Relaxed structures: I4/mmm In(101) on Pnma CoB(210)

10 cells of In(101) on 3 of CoB(210), with [31-3] along [1-21]; the film is strained by +0.4% and −3.5% in the plane and +2.7% along its normal. The learned potential PET-MAD placed the film on the substrate, for up to three pairs of terminations. DFT then relaxed up to 6 Å on each side of the interface, with the rest of the substrate held and the rest of the film rigid, and the same atoms of each slab alone.

The interface (B72Co72In50), relaxed in r2SCAN+rVV10:
194
Lattice="3.88 7.941 0 -7.7599 7.941 0 0 0 38.4" pbc="T T F"
B -3.355 6.405 7.438
B 0.525 6.405 7.438
B -6.347 10.376 7.436
B -2.467 10.376 7.436
B 1.413 10.376 7.436
B -3.355 14.346 7.438
Co -3.357 4.349 7.653
Co 0.523 4.349 7.653
Co -6.344 8.319 7.654
Co -2.464 8.319 7.654
Co 1.416 8.319 7.654
Co -3.357 12.29 7.653
B -1.438 3.846 7.916
B -4.383 7.817 7.916
B -0.503 7.817 7.916
B 3.377 7.817 7.916
B -5.318 11.787 7.916
B -1.438 11.787 7.916
Co -0.497 1.994 7.972
Co -5.322 5.965 7.971
Co -1.442 5.965 7.971
Co 2.438 5.965 7.971
Co -4.377 9.934 7.972
Co -0.497 9.934 7.972
B -2.41 4.734 9.326
B 1.47 4.734 9.326
B -7.291 8.705 9.328
B -3.411 8.705 9.328
B 0.469 8.705 9.328
B -2.41 12.675 9.326
Co -2.43 2.655 9.493
Co -3.39 6.626 9.493
Co 0.49 6.626 9.493
Co -6.31 10.596 9.493
Co -2.43 10.596 9.493
Co -3.39 14.567 9.493
Co -0.5 4.254 9.918
Co -5.32 8.225 9.918
Co -1.44 8.225 9.918
Co 2.44 8.225 9.918
Co -4.38 12.195 9.918
Co -0.5 12.195 9.918
B -0.487 2.159 10.019
B -5.334 6.129 10.018
B -1.454 6.129 10.018
B 2.426 6.129 10.018
B -4.367 10.1 10.019
B -0.487 10.1 10.019
B 0.481 3.077 11.284
B -6.301 7.047 11.284
B -2.421 7.047 11.284
B 1.459 7.047 11.284
B -3.399 11.018 11.284
B 0.481 11.018 11.284
Co -2.426 4.943 11.421
Co 1.454 4.943 11.421
Co -7.272 8.914 11.422
Co -3.393 8.914 11.422
Co 0.487 8.914 11.422
Co -2.426 12.884 11.421
Co -1.446 2.596 11.838
Co -4.374 6.566 11.838
Co -0.494 6.566 11.838
Co -5.326 10.537 11.838
Co -1.446 10.537 11.838
Co -4.374 14.507 11.838
B -0.487 4.449 11.996
B -5.333 8.419 11.996
B -1.453 8.419 11.996
B 2.427 8.419 11.996
B -4.367 12.389 11.996
B -0.487 12.389 11.996
B -3.393 5.4 13.228
B 0.487 5.4 13.228
B -6.307 9.37 13.228
B -2.427 9.37 13.228
B 1.453 9.37 13.228
B -3.393 13.341 13.228
Co 0.494 3.282 13.386
Co -6.314 7.252 13.386
Co -2.434 7.252 13.386
Co 1.446 7.252 13.386
Co -3.386 11.223 13.386
Co 0.494 11.223 13.386
Co -0.496 0.956 13.792
Co -1.448 4.926 13.793
Co -4.373 8.901 13.79
Co -0.499 8.902 13.789
Co -5.323 12.867 13.797
Co -1.446 12.867 13.798
B -1.457 2.807 13.946
B -4.363 6.779 13.943
B -0.483 6.777 13.937
B -5.339 10.75 13.947
B -1.461 10.753 13.945
B -4.359 14.716 13.942
B -2.428 3.751 15.187
B 1.448 3.751 15.192
B -7.268 7.724 15.178
B -3.39 7.728 15.173
B 0.485 7.728 15.164
B -2.43 11.701 15.195
Co -3.392 5.605 15.349
Co 0.496 5.6 15.34
Co -6.32 9.578 15.342
Co 1.441 9.577 15.343
Co -2.429 9.582 15.353
Co -3.381 13.55 15.357
Co -0.502 3.269 15.75
Co -5.315 7.24 15.741
Co -1.441 7.236 15.723
Co 2.44 7.237 15.723
Co -4.38 11.221 15.74
Co -0.499 11.216 15.739
B -0.482 1.168 15.915
B -1.463 5.131 15.907
B 2.418 5.125 15.931
B -4.352 9.117 15.897
B -0.489 9.116 15.917
B -1.458 13.078 15.938
B 0.495 2.072 17.23
B -2.444 6.075 17.179
B 1.432 6.063 17.187
B -3.375 10.046 17.202
B 0.501 10.029 17.212
B -2.43 13.999 17.234
Co -2.42 3.936 17.326
Co 1.438 3.922 17.348
Co -7.256 7.907 17.282
Co -3.383 7.914 17.285
Co 0.483 7.907 17.261
Co -2.436 11.891 17.338
Co -1.446 1.593 17.712
Co -4.373 5.597 17.744
Co -0.518 5.606 17.671
B 2.42 7.466 17.735
Co -5.298 9.543 17.672
B -0.485 11.445 17.739
Co -4.411 13.567 17.713
B -0.506 3.466 17.791
B -5.316 7.465 17.778
B -1.432 7.471 17.757
Co -1.422 9.566 17.767
B -4.395 11.418 17.777
In 1.083 5.33 19.724
In -2.269 5.547 19.664
In -3.337 9.046 19.663
In 3.659 7.723 19.843
In 0.184 8.367 19.775
In -6.18 10.253 19.984
In -1.06 11.202 20.047
In -3.716 12.515 20.005
In -1.605 2.644 20.091
In -5.099 6.47 20.156
In -2.214 6.361 22.594
In -3.052 9.467 22.664
In 0.921 5.543 22.752
In 3.146 7.929 22.789
In 0.061 8.696 22.791
In -1.429 3.253 22.947
In -0.642 11.866 22.926
In -5.365 7.107 22.99
In -6.131 10.269 22.954
In -3.771 12.614 22.975
In -0.013 1.496 25.631
In -0.789 4.673 25.631
In -3.893 5.467 25.631
In 1.539 7.055 25.631
In -1.565 7.849 25.631
In -4.669 8.643 25.631
In 0.763 10.231 25.631
In -2.341 11.025 25.631
In -5.445 11.819 25.631
In -3.117 14.202 25.631
In 0.49 3.323 28.33
In -2.614 4.117 28.33
In -0.286 6.5 28.33
In -3.39 7.294 28.33
In -6.494 8.088 28.33
In 2.042 8.882 28.33
In -1.062 9.676 28.33
In -4.166 10.47 28.33
In -1.838 12.852 28.33
In -4.942 13.647 28.33
In -1.326 2.74 31.074
In 1.002 5.122 31.074
In -2.102 5.916 31.074
In -5.206 6.71 31.074
In 3.33 7.504 31.074
In 0.226 8.298 31.074
In -2.878 9.092 31.074
In -5.982 9.887 31.074
In -0.55 11.475 31.074
In -3.654 12.269 31.074

The strained slab of I4/mmm In(101) alone (In50), relaxed in r2SCAN+rVV10:
50
Lattice="3.88 7.941 0 -7.7599 7.941 0 0 0 24" pbc="T T F"
In 0.417 3.908 6.535
In -2.688 4.704 6.532
In 2.746 6.289 6.535
In -0.355 7.085 6.535
In -3.461 7.878 6.531
In -6.567 8.671 6.53
In 1.969 9.469 6.531
In -1.137 10.261 6.538
In -4.243 11.053 6.538
In -1.912 13.434 6.529
In -1.376 3.227 9.248
In 0.955 5.609 9.25
In -5.253 7.199 9.246
In 3.281 7.99 9.247
In -2.929 9.578 9.25
In -0.598 11.965 9.249
In -2.148 6.403 9.25
In 0.178 8.788 9.25
In -6.035 10.373 9.251
In -3.7 12.754 9.25
In -0.164 1.774 12.004
In -0.94 4.951 12.004
In -4.044 5.745 12.004
In 1.388 7.333 12.004
In -1.716 8.127 12.004
In -4.82 8.921 12.004
In 0.612 10.509 12.004
In -2.492 11.303 12.004
In -5.596 12.098 12.004
In -3.268 14.48 12.004
In 0.339 3.602 14.703
In -2.765 4.396 14.703
In 2.666 5.984 14.703
In -0.438 6.778 14.703
In -3.541 7.572 14.703
In -6.645 8.366 14.703
In 1.89 9.16 14.703
In -1.214 9.954 14.703
In -4.317 10.748 14.703
In -1.989 13.131 14.703
In -1.477 3.018 17.447
In 0.851 5.4 17.447
In -2.253 6.194 17.447
In -5.357 6.989 17.447
In 3.179 7.783 17.447
In 0.075 8.577 17.447
In -3.029 9.371 17.447
In -6.133 10.165 17.447
In -0.701 11.753 17.447
In -3.805 12.547 17.447
